Relaxed crystal structures

Lu2SnI2 (P-3m1), relaxed in optB86b-vdW:
{"group": "P-3m1", "cell": {"a": 4.263, "c": 10.538}, "sites": [["Lu", "2d", "1/3", "2/3", 0.1557], ["Sn", "1a", 0, 0, 0], ["I", "2d", "1/3", "2/3", 0.6634]]}

Pd2Al3 (P-3m1), relaxed in optB86b-vdW:
{"group": "P-3m1", "cell": {"a": 4.22, "c": 5.191}, "sites": [["Al", "1a", 0, 0, 0], ["Pd", "2d", "1/3", "2/3", 0.1581], ["Al", "2d", "1/3", "2/3", 0.6456]]}

Pt2Ga3 (P-3m1), relaxed in optB86b-vdW:
{"group": "P-3m1", "cell": {"a": 4.26, "c": 5.306}, "sites": [["Ga", "1a", 0, 0, 0], ["Pt", "2d", "1/3", "2/3", 0.1673], ["Ga", "2d", "1/3", "2/3", 0.6438]]}

Sr2LaN2 (P-3m1), relaxed in optB86b-vdW:
{"group": "P-3m1", "cell": {"a": 3.771, "c": 9.909}, "sites": [["N", "2d", "1/3", "2/3", 0.1517], ["La", "1a", 0, 0, 0], ["Sr", "2d", "1/3", "2/3", 0.708]]}

Ca2YN2 (P-3m1), relaxed in optB86b-vdW:
{"group": "P-3m1", "cell": {"a": 3.505, "c": 9.157}, "sites": [["N", "2d", "1/3", "2/3", 0.1534], ["Y", "1a", 0, 0, 0], ["Ca", "2d", "1/3", "2/3", 0.709]]}

Y2GaI2 (P-3m1), relaxed in optB86b-vdW:
{"group": "P-3m1", "cell": {"a": 4.045, "c": 11.121}, "sites": [["Y", "2d", "1/3", "2/3", 0.1572], ["Ga", "1a", 0, 0, 0], ["I", "2d", "1/3", "2/3", 0.6594]]}

Y2NH2 (P-3m1), relaxed in optB86b-vdW:
{"group": "P-3m1", "cell": {"a": 3.532, "c": 5.832}, "sites": [["Y", "2d", "1/3", "2/3", 0.2299], ["N", "1a", 0, 0, 0], ["H", "2d", "1/3", "2/3", 0.6147]]}

PbLu2I2 (P-3m1), relaxed in optB86b-vdW:
{"group": "P-3m1", "cell": {"a": 4.303, "c": 10.529}, "sites": [["Lu", "2d", "1/3", "2/3", 0.1571], ["Pb", "1a", 0, 0, 0], ["I", "2d", "1/3", "2/3", 0.6631]]}

K3I2 (P-3m1), relaxed in PBE:
{"group": "P-3m1", "cell": {"a": 4.983, "c": 12.593}, "sites": [["I", "2d", "1/3", "2/3", 0.1685], ["K", "1a", 0, 0, 0], ["K", "2d", "1/3", "2/3", 0.6606]]}

K2LaO2 (P-3m1), relaxed in PBE:
{"group": "P-3m1", "cell": {"a": 3.783, "c": 10.328}, "sites": [["O", "2d", "1/3", "2/3", 0.1145], ["La", "1a", 0, 0, 0], ["K", "2d", "1/3", "2/3", 0.6955]]}

Rb3Cl2 (P-3m1), relaxed in PBE:
{"group": "P-3m1", "cell": {"a": 4.763, "c": 12.115}, "sites": [["Cl", "2d", "1/3", "2/3", 0.1596], ["Rb", "1a", 0, 0, 0], ["Rb", "2d", "1/3", "2/3", 0.6793]]}

K4Cl (P-3m1), relaxed in PBE:
{"group": "P-3m1", "cell": {"a": 4.588, "c": 15.7}, "sites": [["Cl", "1a", 0, 0, 0], ["K", "2d", "1/3", "2/3", 0.1181], ["K", "2d", "1/3", "2/3", 0.6263]]}

Rb4Br (P-3m1), relaxed in optB86b-vdW:
{"group": "P-3m1", "cell": {"a": 4.887, "c": 16.281}, "sites": [["Br", "1a", 0, 0, 0], ["Rb", "2d", "1/3", "2/3", 0.1246], ["Rb", "2d", "1/3", "2/3", 0.6245]]}

Na2Ca2N (P-3m1), relaxed in optB86b-vdW:
{"group": "P-3m1", "cell": {"a": 3.588, "c": 12.587}, "sites": [["N", "1a", 0, 0, 0], ["Ca", "2d", "1/3", "2/3", 0.0991], ["Na", "2d", "1/3", "2/3", 0.6282]]}

Na2Ca2N (P-3m1), relaxed in r2SCAN:
{"group": "P-3m1", "cell": {"a": 3.607, "c": 12.756}, "sites": [["N", "1a", 0, 0, 0], ["Ca", "2d", "1/3", "2/3", 0.0973], ["Na", "2d", "1/3", "2/3", 0.6269]]}
